Relaxed surfaces of Zr (P63/mmc)

Miller indices refer to the conventional cell with roughly a = 3.2 Å, c = 5.2 Å. A slab's termination, or an adsorbate's site, needn't be the most stable one. Unless it was free, the lattice is the bulk crystal's, which may come from another functional.

A (10-11) slab (Zr6), relaxed in r2SCAN:
6
Lattice="3.2455 0 0 1.6228 5.8693 0 0 0 20.3462" pbc="T T F"
Zr 3.246 2.477 7.597
Zr 1.623 5.078 8.03
Zr 1.623 1.179 9.883
Zr 3.246 3.83 10.464
Zr 1.623 5.8 12.316
Zr 1.623 2.531 12.749

A (10-11) slab with CO added as an adsorbate (COZr12), relaxed in r2SCAN with the first 6 atoms held:
14
Lattice="1.6228 5.8693 0 -6.491 0 0 0 0 20.3462" pbc="T T F"
Zr -3.246 2.477 6.347
Zr 0 2.477 6.347
Zr -4.868 5.078 6.78
Zr -1.623 5.078 6.78
Zr -4.868 1.179 8.633
Zr -1.623 1.179 8.633
Zr -3.347 3.837 9.209
Zr -0.074 3.846 9.213
Zr -1.646 5.674 11.071
Zr 1.466 5.672 11.225
Zr -1.754 2.465 11.498
Zr -5.017 2.522 11.587
C -0.2 4.084 11.728
O 0.932 4.218 12.655
